Relaxed point defects in Ti4N5 (I4/m)

Each is one defect in a periodic cell, named by the atoms that it adds and removes. Nearby atoms may have rearranged, and its site needn't be the most stable one. Unless it was free, the lattice is the bulk crystal's, which may come from another functional.

Re in place of one Ti atom (N40ReTi31), relaxed in r2SCAN:
72
Lattice="-6.6548 6.6548 0 -6.6548 -6.6548 0 6.6548 0 8.2663" pbc="T T T"
Re -5.912 -4.702 0
N -7.919 -3.994 0
N -5.392 -2.624 0
Ti -7.369 -1.94 0
N -9.233 -1.241 0
N -2.616 -1.224 0
Ti -4.716 -0.714 0
Ti -11.416 -0.635 0
N -13.305 -0.002 0
N -6.649 0.001 0
Ti -8.616 0.691 0
Ti -1.861 0.711 0
N -4.068 1.214 0
N -10.586 1.266 0
Ti -5.985 1.871 0
N -7.873 2.593 0
N -5.401 4.055 0
Ti -7.319 4.766 0
Ti -4.042 -5.272 2.017
N -3.332 -3.325 2.047
Ti -5.246 -2.665 2.043
Ti -2.641 -1.408 2.047
Ti -5.246 4.013 2.041
N -5.973 -4.611 2.096
N -7.38 -2.101 2.061
N -0.724 -2.093 2.061
Ti -9.29 -1.37 2.083
N -4.565 -0.725 2.078
N -8.74 0.714 2.087
N -2.092 0.734 2.053
Ti -4.024 1.391 2.072
N -5.92 2.098 2.06
Ti -8.068 2.64 2.06
Ti -1.448 2.659 2.075
N -3.328 3.326 2.075
N -4.561 5.946 2.053
N -4.057 -5.427 4.145
N -1.239 -4.054 4.116
N -5.424 -2.605 4.131
Ti -0.681 -1.916 4.113
N -2.601 -1.233 4.131
Ti -4.736 -0.693 4.113
N -6.657 -0.011 4.136
N -0.002 -0.011 4.13
Ti -8.575 0.687 4.121
Ti -1.92 0.687 4.145
N -4.057 1.228 4.122
Ti 0.698 1.943 4.09
N -5.424 4.05 4.135
N -2.601 5.422 4.135
Ti -7.336 -1.916 4.153
Ti 1.919 -0.693 4.153
Ti -5.956 1.943 4.176
N -1.239 2.601 4.15
N -2.092 -5.921 6.213
Ti -1.448 -3.996 6.192
N -3.328 -3.328 6.192
Ti 1.408 -2.665 6.223
Ti -5.246 -2.642 6.226
N -0.725 -2.101 6.205
Ti -2.635 -1.37 6.183
N -4.561 -0.709 6.213
N 2.09 -0.725 6.189
N -2.085 0.714 6.179
Ti -4.042 1.383 6.249
Ti 2.631 1.391 6.194
N -5.973 2.044 6.17
N 0.735 2.098 6.207
Ti -1.413 2.64 6.207
N -3.332 3.33 6.219
N -0.724 4.562 6.205
Ti -2.641 5.247 6.219

Re in place of one N atom (N39ReTi32), relaxed in r2SCAN:
72
Lattice="-6.6548 6.6548 0 -6.6548 -6.6548 0 6.6548 0 8.2663" pbc="T T T"
Re 0.01 0.004 1.92
Ti -3.978 -5.229 2.044
N -5.977 -4.626 2.033
N -3.324 -3.326 2.046
Ti -5.276 -2.656 2.047
N -7.395 -2.076 2.042
N -0.672 -2.021 2.033
Ti -9.306 -1.371 2.047
Ti -2.677 -1.431 2.044
N -4.572 -0.742 2.042
N -8.729 0.745 2.042
N -2.019 0.677 2.033
Ti -3.996 1.38 2.047
N -5.908 2.081 2.043
Ti -8.028 2.655 2.047
Ti -1.427 2.681 2.044
N -3.324 3.328 2.046
Ti -5.224 3.982 2.044
N -4.623 5.981 2.033
N -4.037 -5.409 4.09
N -1.227 -4.04 4.118
N -5.422 -2.612 4.118
Ti -0.707 -1.972 4.149
Ti -7.355 -1.916 4.114
N -2.611 -1.242 4.09
Ti -4.734 -0.702 4.113
N -6.651 0.002 4.106
N 0.004 0.002 4.092
Ti -8.57 0.706 4.114
Ti -1.97 0.713 4.149
N -4.038 1.231 4.118
Ti -5.948 1.92 4.113
N -1.241 2.616 4.09
N -5.408 4.043 4.091
N -2.61 5.427 4.119
Ti 1.977 -0.709 4.151
Ti 0.714 1.975 4.15
N -2.067 -5.936 6.188
Ti -1.406 -4.012 6.183
N -3.324 -3.326 6.17
Ti -5.242 -2.639 6.183
Ti 1.407 -2.628 6.157
N -0.711 -2.086 6.17
Ti -2.626 -1.401 6.156
N -4.58 -0.715 6.187
N 2.091 -0.711 6.17
N -2.084 0.715 6.169
Ti -4.01 1.412 6.182
Ti 2.633 1.404 6.158
N -5.935 2.073 6.187
N 0.716 2.09 6.17
Ti -1.399 2.632 6.158
N -3.324 3.329 6.17
N -0.714 4.586 6.187
Ti -2.636 5.248 6.184
Ti 0.743 -4.546 8.207
N -1.228 -4.06 8.23
N 1.245 -2.631 8.248
Ti -0.702 -1.893 8.231
N -2.63 -1.24 8.248
N 4.066 -1.23 8.231
Ti -4.544 -0.738 8.207
Ti 1.897 -0.703 8.232
N 0.004 0.002 8.241
Ti -1.891 0.707 8.231
Ti 4.551 0.742 8.21
N -4.058 1.234 8.23
N 2.637 1.243 8.249
Ti 0.708 1.897 8.231
N -1.239 2.635 8.248
N 1.235 4.064 8.23
Ti -0.737 4.549 8.21
